Relaxed structures: Ag(001) on SrHfO3(001) (orthorhombic perovskite structure)

The metal film is strained to fit the substrate, and the learned potential PET-MAD placed it. DFT then relaxed the substrate's upper half and the film's two nearest planes, with the rest of the film rigid.

The strained film alone (24 Ag atoms), relaxed in r2SCAN+rVV10:
24
Lattice="5.781 0 0 0 8.1393 0 0 0 30.404" pbc="T T F"
Ag 1.25 4.648 18.146
Ag 4.14 4.64 18.149
Ag 1.25 7.544 18.148
Ag 4.141 7.552 18.149
Ag 2.684 2.026 18.541
Ag 5.576 2.028 18.56
Ag 2.692 6.096 20.185
Ag 5.583 6.096 20.184
Ag 1.229 0.592 20.61
Ag 4.119 0.593 20.611
Ag 1.23 3.462 20.609
Ag 4.12 3.461 20.611
Ag 2.671 2.027 22.689
Ag 5.561 2.027 22.689
Ag 2.671 4.74 22.689
Ag 5.561 4.74 22.689
Ag 2.671 7.453 22.689
Ag 5.561 7.453 22.689
Ag 1.225 0.67 24.727
Ag 4.116 0.67 24.727
Ag 1.225 3.383 24.727
Ag 4.116 3.383 24.727
Ag 1.225 6.096 24.727
Ag 4.116 6.096 24.727

The substrate's slab alone (8 Hf, 24 O and 8 Sr atoms), relaxed in r2SCAN+rVV10:
40
Lattice="5.781 0 0 0 8.1393 0 0 0 30.404" pbc="T T F"
O 3.882 4.115 5.5
O 3.882 8.093 5.5
O 0.201 2.034 6.038
Sr 2.749 2.035 6.189
Sr 2.731 6.104 6.349
Hf 5.54 0.048 6.476
Hf 5.539 4.021 6.476
O 0.145 6.104 6.472
O 1.655 0.17 7.608
O 1.655 3.899 7.608
O 4.643 0.25 8.194
O 4.643 3.819 8.194
O 3.046 6.104 8.876
Sr 0.161 2.034 9.342
Hf 2.835 4.086 9.261
Sr 5.63 6.104 9.323
Hf 2.835 8.123 9.261
O 2.79 2.035 9.632
O 1.257 4.371 10.545
O 1.257 7.838 10.545
O 4.138 4.354 10.942
O 4.138 7.855 10.942
O 5.692 2.035 11.835
Sr 3.054 2.035 12.122
Sr 2.739 6.104 12.148
Hf 5.729 4.083 12.213
Hf 5.729 8.126 12.213
O 0.154 6.104 12.589
O 1.761 0.246 13.274
O 1.761 3.824 13.274
O 4.559 0.173 13.871
O 4.559 3.896 13.871
Hf 2.656 0.048 14.992
Hf 2.656 4.021 14.992
O 3.042 6.104 14.992
Sr 5.629 6.104 15.121
Sr 5.644 2.035 15.298
O 3.095 2.035 15.433
O 1.001 4.117 15.972
O 1.001 8.092 15.972

The strained film alone (24 Ag atoms), relaxed in r2SCAN+rVV10:
24
Lattice="5.781 0 0 0 8.1393 0 0 0 30.404" pbc="T T F"
Ag 2.532 1.806 17.66
Ag 5.422 1.806 17.66
Ag 2.532 4.519 17.66
Ag 5.422 4.519 17.66
Ag 2.532 7.232 17.66
Ag 5.422 7.232 17.66
Ag 1.087 0.45 19.742
Ag 3.978 0.45 19.742
Ag 1.087 3.163 19.742
Ag 3.978 3.163 19.742
Ag 1.087 5.876 19.742
Ag 3.978 5.876 19.742
Ag 2.535 1.809 21.859
Ag 5.425 1.809 21.859
Ag 2.535 4.522 21.859
Ag 5.425 4.522 21.859
Ag 2.535 7.235 21.859
Ag 5.425 7.235 21.859
Ag 1.089 0.452 23.896
Ag 3.98 0.452 23.896
Ag 1.089 3.166 23.896
Ag 3.98 3.166 23.896
Ag 1.089 5.879 23.896
Ag 3.98 5.879 23.896
